Relaxed structures from a DFT study of TiI2 adsorbed on Si-terminated C49-TiSi2(021) (axes a < c < b)

They can include metastable forms and reference structures, such as a clean host or a free molecule. Learned potentials proposed many of the starting structures, and made any amorphous part.

A slab (I2Si60Ti31), relaxed in rev-vdW-DF2 with the first 50 atoms held:
93
Lattice="11.7086 0 0 -1.6479 11.592 0 0 0 25" pbc="T T F"
Si 1.822 2.099 6
Si 10.859 4.418 6
Si 8.188 6.736 6
Si 5.517 9.055 6
Si 2.845 11.373 6
Si 8.806 2.053 6.371
Si 6.135 4.371 6.371
Si 3.464 6.689 6.371
Si 0.793 9.008 6.371
Si 9.83 11.326 6.371
Ti 7.108 0.096 7.026
Ti 4.437 2.414 7.026
Ti 1.766 4.732 7.026
Ti -0.906 7.051 7.026
Ti 8.132 9.369 7.026
Ti 11.299 2.226 7.299
Ti 8.627 4.544 7.299
Ti 5.956 6.863 7.299
Ti 3.285 9.181 7.299
Ti 0.614 11.499 7.299
Si 9.6 0.269 7.954
Si 6.929 2.587 7.954
Si 4.258 4.906 7.954
Si 1.586 7.224 7.954
Si -1.085 9.543 7.954
Si 4.876 0.222 8.325
Si 2.205 2.541 8.325
Si -0.466 4.859 8.325
Si 8.571 7.177 8.325
Si 5.9 9.496 8.325
Si 0.732 0.844 9.162
Si 9.77 3.162 9.162
Si 7.098 5.481 9.162
Si 4.427 7.799 9.162
Si 1.756 10.117 9.162
Si 7.717 0.797 9.533
Si 5.045 3.115 9.533
Si 2.374 5.434 9.533
Si -0.297 7.752 9.533
Si 8.74 10.07 9.533
Ti 3.347 1.158 10.188
Ti 0.676 3.477 10.188
Ti 9.713 5.795 10.188
Ti 7.042 8.114 10.188
Ti 4.371 10.432 10.188
Ti 10.209 0.97 10.46
Ti 7.538 3.289 10.46
Ti 4.866 5.607 10.46
Ti 2.195 7.926 10.46
Ti -0.476 10.244 10.46
Si 5.839 1.332 11.117
Si 3.155 3.676 11.118
Si 0.498 5.97 11.142
Si 9.561 8.278 11.118
Si 6.863 10.605 11.117
Si 1.134 1.327 11.52
Si 10.179 3.634 11.537
Si 7.52 5.946 11.52
Si 4.822 8.281 11.534
Si 2.178 10.576 11.534
Si 8.709 1.94 12.322
Si 6.037 4.269 12.323
Si 3.366 6.592 12.336
Si 0.71 8.897 12.336
Si 9.743 11.215 12.323
Si 3.902 1.879 12.728
Si 7.677 8.764 12.728
Si 4.959 11.111 12.748
Si 1.235 4.132 12.816
Si 10.283 6.441 12.816
Ti 5.917 6.801 13.343
Ti 0.558 11.453 13.343
Ti 11.209 2.151 13.393
Ti 8.566 4.445 13.393
Ti 6.424 2.075 13.535
Ti 3.266 9.16 13.501
Ti 7.516 11.289 13.535
Ti 3.784 4.367 13.606
Ti 1.112 6.677 13.605
Ti 10.157 8.997 13.606
Si 4.597 0.232 14.329
Si 5.948 9.221 14.329
Si 2.126 2.422 14.354
Si -0.547 4.766 14.384
Si 8.464 7.083 14.354
Si 6.202 4.45 14.649
Si 9.899 11.403 14.649
Si 8.755 1.993 14.72
Si 3.547 6.763 14.669
Si 0.854 9.1 14.668
Ti 5.203 11.391 15.331
I 3.528 9.461 16.586
I 7.912 1.021 17.493

A slab (I2Si60Ti31), relaxed in rev-vdW-DF2 with the first 50 atoms held:
93
Lattice="11.7086 0 0 -1.6479 11.592 0 0 0 25" pbc="T T F"
Si 1.822 2.099 6
Si 10.859 4.418 6
Si 8.188 6.736 6
Si 5.517 9.055 6
Si 2.845 11.373 6
Si 8.806 2.053 6.371
Si 6.135 4.371 6.371
Si 3.464 6.689 6.371
Si 0.793 9.008 6.371
Si 9.83 11.326 6.371
Ti 7.108 0.096 7.026
Ti 4.437 2.414 7.026
Ti 1.766 4.732 7.026
Ti -0.906 7.051 7.026
Ti 8.132 9.369 7.026
Ti 11.299 2.226 7.299
Ti 8.627 4.544 7.299
Ti 5.956 6.863 7.299
Ti 3.285 9.181 7.299
Ti 0.614 11.499 7.299
Si 9.6 0.269 7.954
Si 6.929 2.587 7.954
Si 4.258 4.906 7.954
Si 1.586 7.224 7.954
Si -1.085 9.543 7.954
Si 4.876 0.222 8.325
Si 2.205 2.541 8.325
Si -0.466 4.859 8.325
Si 8.571 7.177 8.325
Si 5.9 9.496 8.325
Si 0.732 0.844 9.162
Si 9.77 3.162 9.162
Si 7.098 5.481 9.162
Si 4.427 7.799 9.162
Si 1.756 10.117 9.162
Si 7.717 0.797 9.533
Si 5.045 3.115 9.533
Si 2.374 5.434 9.533
Si -0.297 7.752 9.533
Si 8.74 10.07 9.533
Ti 3.347 1.158 10.188
Ti 0.676 3.477 10.188
Ti 9.713 5.795 10.188
Ti 7.042 8.114 10.188
Ti 4.371 10.432 10.188
Ti 10.209 0.97 10.46
Ti 7.538 3.289 10.46
Ti 4.866 5.607 10.46
Ti 2.195 7.926 10.46
Ti -0.476 10.244 10.46
Si 5.84 1.331 11.117
Si 3.167 3.651 11.117
Si 0.483 5.994 11.118
Si 9.536 8.289 11.142
Si 6.89 10.596 11.118
Si 1.154 1.302 11.533
Si 10.171 3.645 11.52
Si 7.507 5.952 11.537
Si 4.849 8.264 11.52
Si 2.15 10.6 11.534
Si 8.72 1.941 12.323
Si 6.038 4.259 12.323
Si 3.366 6.588 12.323
Si 0.695 8.911 12.336
Si 9.748 11.216 12.337
Si 3.936 1.837 12.747
Si 1.231 4.197 12.728
Si 5.006 11.083 12.728
Si 10.272 6.45 12.816
Si 7.611 8.759 12.816
Ti 11.243 2.179 13.343
Ti 3.246 9.12 13.343
Ti 8.538 4.469 13.393
Ti 5.894 6.763 13.393
Ti 6.492 2.016 13.534
Ti 3.753 4.393 13.535
Ti 0.594 11.478 13.502
Ti 1.112 6.686 13.606
Ti 10.149 8.995 13.605
Ti 7.486 11.316 13.606
Si 1.926 2.55 14.329
Si 3.277 11.539 14.329
Si -0.545 4.74 14.353
Si 8.49 7.084 14.384
Si 5.793 9.402 14.353
Si 8.876 2.13 14.649
Si 3.53 6.769 14.649
Si 6.084 4.312 14.721
Si 0.876 9.081 14.668
Si 9.89 11.418 14.669
Ti 4.18 2.117 15.331
I 2.502 0.188 16.586
I 5.236 3.337 17.494

A slab (I2Si60Ti31), relaxed in rev-vdW-DF2 with the first 50 atoms held:
93
Lattice="11.7086 0 0 -1.6479 11.592 0 0 0 25" pbc="T T F"
Si 1.822 2.099 6
Si 10.859 4.418 6
Si 8.188 6.736 6
Si 5.517 9.055 6
Si 2.845 11.373 6
Si 8.806 2.053 6.371
Si 6.135 4.371 6.371
Si 3.464 6.689 6.371
Si 0.793 9.008 6.371
Si 9.83 11.326 6.371
Ti 7.108 0.096 7.026
Ti 4.437 2.414 7.026
Ti 1.766 4.732 7.026
Ti -0.906 7.051 7.026
Ti 8.132 9.369 7.026
Ti 11.299 2.226 7.299
Ti 8.627 4.544 7.299
Ti 5.956 6.863 7.299
Ti 3.285 9.181 7.299
Ti 0.614 11.499 7.299
Si 9.6 0.269 7.954
Si 6.929 2.587 7.954
Si 4.258 4.906 7.954
Si 1.586 7.224 7.954
Si -1.085 9.543 7.954
Si 4.876 0.222 8.325
Si 2.205 2.541 8.325
Si -0.466 4.859 8.325
Si 8.571 7.177 8.325
Si 5.9 9.496 8.325
Si 0.732 0.844 9.162
Si 9.77 3.162 9.162
Si 7.098 5.481 9.162
Si 4.427 7.799 9.162
Si 1.756 10.117 9.162
Si 7.717 0.797 9.533
Si 5.045 3.115 9.533
Si 2.374 5.434 9.533
Si -0.297 7.752 9.533
Si 8.74 10.07 9.533
Ti 3.347 1.158 10.188
Ti 0.676 3.477 10.188
Ti 9.713 5.795 10.188
Ti 7.042 8.114 10.188
Ti 4.371 10.432 10.188
Ti 10.209 0.97 10.46
Ti 7.538 3.289 10.46
Ti 4.866 5.607 10.46
Ti 2.195 7.926 10.46
Ti -0.476 10.244 10.46
Si 5.864 1.325 11.117
Si 3.171 3.65 11.146
Si 0.499 5.97 11.126
Si 9.521 8.31 11.117
Si 6.863 10.607 11.138
Si 1.123 1.32 11.53
Si 10.191 3.622 11.528
Si 7.494 5.956 11.513
Si 4.837 8.268 11.525
Si 2.173 10.584 11.505
Si 8.719 1.94 12.324
Si 6.027 4.256 12.329
Si 3.359 6.563 12.313
Si 0.696 8.894 12.32
Si 9.727 11.222 12.327
Si 3.987 1.81 12.743
Si 10.275 6.516 12.729
Si 1.268 4.159 12.752
Si 7.605 8.772 12.807
Si 4.944 11.086 12.81
Ti 8.572 4.496 13.329
Ti 3.225 9.114 13.346
Ti 0.574 11.41 13.322
Ti 5.878 6.791 13.378
Ti 11.255 2.199 13.478
Ti 6.464 2.045 13.604
Ti 3.816 4.341 13.636
Ti 1.1 6.7 13.565
Ti 10.151 9.002 13.601
Ti 7.48 11.313 13.595
Si 2.183 2.168 14.295
Si 10.953 4.866 14.334
Si 8.493 7.064 14.349
Si 4.779 0.121 14.356
Si 5.817 9.405 14.37
Si 6.256 4.46 14.645
Si 3.476 6.773 14.645
Si 0.863 9.088 14.642
Si 8.857 2.135 14.652
Si 9.914 11.393 14.658
Ti 1.453 4.236 15.343
I -0.235 2.44 16.606
I 3.513 4.32 17.038

A slab (I2Si60Ti31), relaxed in rev-vdW-DF2 with the first 50 atoms held:
93
Lattice="11.7086 0 0 -1.6479 11.592 0 0 0 25" pbc="T T F"
Si 1.822 2.099 6
Si 10.859 4.418 6
Si 8.188 6.736 6
Si 5.517 9.055 6
Si 2.845 11.373 6
Si 8.806 2.053 6.371
Si 6.135 4.371 6.371
Si 3.464 6.689 6.371
Si 0.793 9.008 6.371
Si 9.83 11.326 6.371
Ti 7.108 0.096 7.026
Ti 4.437 2.414 7.026
Ti 1.766 4.732 7.026
Ti -0.906 7.051 7.026
Ti 8.132 9.369 7.026
Ti 11.299 2.226 7.299
Ti 8.627 4.544 7.299
Ti 5.956 6.863 7.299
Ti 3.285 9.181 7.299
Ti 0.614 11.499 7.299
Si 9.6 0.269 7.954
Si 6.929 2.587 7.954
Si 4.258 4.906 7.954
Si 1.586 7.224 7.954
Si -1.085 9.543 7.954
Si 4.876 0.222 8.325
Si 2.205 2.541 8.325
Si -0.466 4.859 8.325
Si 8.571 7.177 8.325
Si 5.9 9.496 8.325
Si 0.732 0.844 9.162
Si 9.77 3.162 9.162
Si 7.098 5.481 9.162
Si 4.427 7.799 9.162
Si 1.756 10.117 9.162
Si 7.717 0.797 9.533
Si 5.045 3.115 9.533
Si 2.374 5.434 9.533
Si -0.297 7.752 9.533
Si 8.74 10.07 9.533
Ti 3.347 1.158 10.188
Ti 0.676 3.477 10.188
Ti 9.713 5.795 10.188
Ti 7.042 8.114 10.188
Ti 4.371 10.432 10.188
Ti 10.209 0.97 10.46
Ti 7.538 3.289 10.46
Ti 4.866 5.607 10.46
Ti 2.195 7.926 10.46
Ti -0.476 10.244 10.46
Si 5.867 1.322 11.118
Si 3.168 3.649 11.117
Si 0.496 5.969 11.117
Si 9.521 8.312 11.118
Si 6.864 10.607 11.141
Si 1.127 1.325 11.534
Si 10.191 3.62 11.534
Si 7.5 5.963 11.52
Si 4.836 8.27 11.537
Si 2.177 10.583 11.52
Si 8.724 1.942 12.336
Si 6.049 4.26 12.323
Si 3.367 6.577 12.322
Si 0.695 8.906 12.324
Si 9.732 11.229 12.336
Si 3.982 1.808 12.728
Si 1.265 4.156 12.747
Si 10.268 6.515 12.728
Si 7.601 8.768 12.816
Si 4.94 11.077 12.816
Ti 8.572 4.497 13.343
Ti 0.575 11.438 13.343
Ti 5.866 6.787 13.394
Ti 3.223 9.081 13.394
Ti 11.28 2.204 13.503
Ti 3.822 4.334 13.534
Ti 1.081 6.712 13.534
Ti 6.463 2.042 13.606
Ti 10.149 9.004 13.606
Ti 7.477 11.313 13.604
Si 2.256 2.266 14.331
Si 10.964 4.871 14.332
Si 4.771 0.127 14.354
Si 8.492 7.059 14.353
Si 5.819 9.403 14.384
Si 6.205 4.448 14.649
Si 0.859 9.087 14.649
Si 8.867 2.144 14.668
Si 3.41 6.627 14.722
Si 9.912 11.399 14.668
Ti 1.512 4.439 15.33
I -0.165 2.505 16.589
I 2.577 5.666 17.49

A slab (I2Si60Ti31), relaxed in rev-vdW-DF2 with the first 50 atoms held:
93
Lattice="11.7086 0 0 -1.6479 11.592 0 0 0 25" pbc="T T F"
Si 1.822 2.099 6
Si 10.859 4.418 6
Si 8.188 6.736 6
Si 5.517 9.055 6
Si 2.845 11.373 6
Si 8.806 2.053 6.371
Si 6.135 4.371 6.371
Si 3.464 6.689 6.371
Si 0.793 9.008 6.371
Si 9.83 11.326 6.371
Ti 7.108 0.096 7.026
Ti 4.437 2.414 7.026
Ti 1.766 4.732 7.026
Ti -0.906 7.051 7.026
Ti 8.132 9.369 7.026
Ti 11.299 2.226 7.299
Ti 8.627 4.544 7.299
Ti 5.956 6.863 7.299
Ti 3.285 9.181 7.299
Ti 0.614 11.499 7.299
Si 9.6 0.269 7.954
Si 6.929 2.587 7.954
Si 4.258 4.906 7.954
Si 1.586 7.224 7.954
Si -1.085 9.543 7.954
Si 4.876 0.222 8.325
Si 2.205 2.541 8.325
Si -0.466 4.859 8.325
Si 8.571 7.177 8.325
Si 5.9 9.496 8.325
Si 0.732 0.844 9.162
Si 9.77 3.162 9.162
Si 7.098 5.481 9.162
Si 4.427 7.799 9.162
Si 1.756 10.117 9.162
Si 7.717 0.797 9.533
Si 5.045 3.115 9.533
Si 2.374 5.434 9.533
Si -0.297 7.752 9.533
Si 8.74 10.07 9.533
Ti 3.347 1.158 10.188
Ti 0.676 3.477 10.188
Ti 9.713 5.795 10.188
Ti 7.042 8.114 10.188
Ti 4.371 10.432 10.188
Ti 10.209 0.97 10.46
Ti 7.538 3.289 10.46
Ti 4.866 5.607 10.46
Ti 2.195 7.926 10.46
Ti -0.476 10.244 10.46
Si 5.864 1.322 11.116
Si 3.169 3.653 11.126
Si 0.497 5.972 11.145
Si 9.524 8.31 11.117
Si 6.864 10.606 11.138
Si 1.127 1.326 11.529
Si 10.187 3.615 11.53
Si 7.502 5.959 11.506
Si 4.834 8.271 11.525
Si 2.171 10.576 11.513
Si 8.718 1.936 12.327
Si 6.036 4.259 12.32
Si 3.353 6.567 12.312
Si 0.694 8.884 12.329
Si 9.731 11.223 12.324
Si 3.981 1.816 12.729
Si 10.269 6.519 12.741
Si 1.267 4.159 12.754
Si 7.609 8.773 12.811
Si 4.943 11.081 12.809
Ti 8.547 4.492 13.323
Ti 5.898 6.794 13.347
Ti 0.574 11.437 13.33
Ti 3.224 9.092 13.378
Ti 11.279 2.18 13.482
Ti 6.46 2.043 13.601
Ti 3.807 4.349 13.564
Ti 1.09 6.707 13.634
Ti 10.152 9.005 13.604
Ti 7.476 11.316 13.595
Si 4.774 0.13 14.349
Si 2.253 2.254 14.334
Si 10.88 4.79 14.3
Si 8.486 7.065 14.356
Si 5.822 9.4 14.371
Si 6.204 4.451 14.642
Si 3.544 6.71 14.644
Si 0.863 9.137 14.646
Si 8.86 2.145 14.658
Si 9.904 11.386 14.652
Ti 1.323 4.353 15.344
I -0.222 2.43 16.608
I 1.14 6.394 17.057
